Relaxed structures: Fm-3m MgS(100) on C2/c GdNbO4(010)

2 cells of MgS(100) on 1 of GdNbO4(010), with [010] along [001]; the film is strained by +4.9% and −3.9% in the plane and −0.1% along its normal. The learned potential PET-MAD placed the film on the substrate, for up to three pairs of terminations. DFT then relaxed up to 6 Å on each side of the interface, with the rest of the substrate held and the rest of the film rigid, and the same atoms of each slab alone.

The interface (8 Gd, 14 Mg, 8 Nb, 32 O and 14 S atoms), relaxed in r2SCAN+rVV10:
76
Lattice="5.095 0 0 0.3977 5.3099 0 0 0 51.84" pbc="T T F"
O 2.804 1.103 6.673
O 5.243 4.219 6.674
Nb 3.821 0.003 7.719
Gd 1.473 2.656 7.661
O 5.049 1.275 8.54
O 2.996 4.035 8.535
O 2.444 1.322 9.351
O 0.505 3.988 9.351
Nb 1.273 0.002 10.122
Gd 4.022 2.656 10.365
O 5.151 0.846 11.24
O 2.889 4.465 11.238
O 2.666 1.815 12.114
O 0.279 3.495 12.114
Gd 3.821 0 13.009
Nb 1.473 2.655 13.256
O 0.322 1.356 14.077
O 2.623 3.954 14.077
O 2.869 1.356 14.782
O 5.171 3.954 14.782
Nb 4.02 2.655 15.603
Gd 1.274 0 15.849
O 5.214 1.815 16.744
O 2.826 3.495 16.744
O 2.628 0.84 17.622
O 5.413 4.47 17.622
Gd 1.473 2.655 18.517
Nb 3.821 0 18.763
O 4.972 1.299 19.584
O 3.068 4.011 19.584
O 2.425 1.299 20.289
O 0.521 4.011 20.289
Nb 1.274 0 21.11
Gd 4.02 2.655 21.357
O 0.08 0.84 22.252
O 2.865 4.47 22.252
O 2.664 1.809 23.132
O 0.282 3.501 23.132
Gd 3.822 0 24.025
Nb 1.473 2.655 24.274
O 0.28 1.37 25.073
O 2.668 3.938 25.073
O 2.786 1.371 25.817
O 5.258 3.937 25.815
Nb 4.023 2.654 26.582
Gd 1.673 5.308 26.873
O 5.015 1.596 27.707
O 3.036 3.717 27.707
S 2.561 1.225 29.603
S 0.398 4.089 29.601
Mg 5.135 1.406 29.734
Mg 2.921 3.909 29.734
Mg 2.617 1.28 32.21
Mg 0.344 4.033 32.21
S 5.176 1.36 32.256
S 2.881 3.953 32.256
Mg 0.109 1.328 34.829
S 2.656 1.328 34.829
S 0.307 3.983 34.829
Mg 2.855 3.983 34.829
S 0.109 1.328 37.416
Mg 2.656 1.328 37.416
Mg 0.307 3.983 37.416
S 2.855 3.983 37.416
Mg 0.109 1.328 40.002
S 2.656 1.328 40.002
S 0.307 3.983 40.002
Mg 2.855 3.983 40.002
S 0.108 1.325 42.558
Mg 2.656 1.331 42.637
Mg 0.307 3.986 42.637
S 2.855 3.98 42.558
Mg 0.107 1.331 45.057
Mg 2.854 3.986 45.057
S 2.655 1.325 45.24
S 0.307 3.98 45.24

The strained slab of Fm-3m MgS(100) alone (14 Mg and 14 S atoms), relaxed in r2SCAN+rVV10:
28
Lattice="5.095 0 0 0.3977 5.3099 0 0 0 28.8" pbc="T T F"
S 2.659 1.326 6.563
S 0.31 3.981 6.563
Mg 0.111 1.329 6.75
Mg 2.858 3.984 6.75
S 0.112 1.328 9.245
Mg 2.659 1.329 9.18
Mg 0.311 3.984 9.18
S 2.858 3.983 9.245
Mg 0.113 1.331 11.813
S 2.66 1.331 11.813
S 0.311 3.986 11.813
Mg 2.859 3.986 11.813
S 0.113 1.331 14.4
Mg 2.66 1.331 14.4
Mg 0.311 3.986 14.4
S 2.859 3.986 14.4
Mg 0.113 1.331 16.987
S 2.66 1.331 16.987
S 0.311 3.986 16.987
Mg 2.859 3.986 16.987
S 0.112 1.328 19.542
S 2.859 3.983 19.542
Mg 2.66 1.334 19.621
Mg 0.311 3.989 19.621
Mg 0.111 1.334 22.041
Mg 2.858 3.989 22.041
S 2.659 1.328 22.224
S 0.311 3.983 22.224
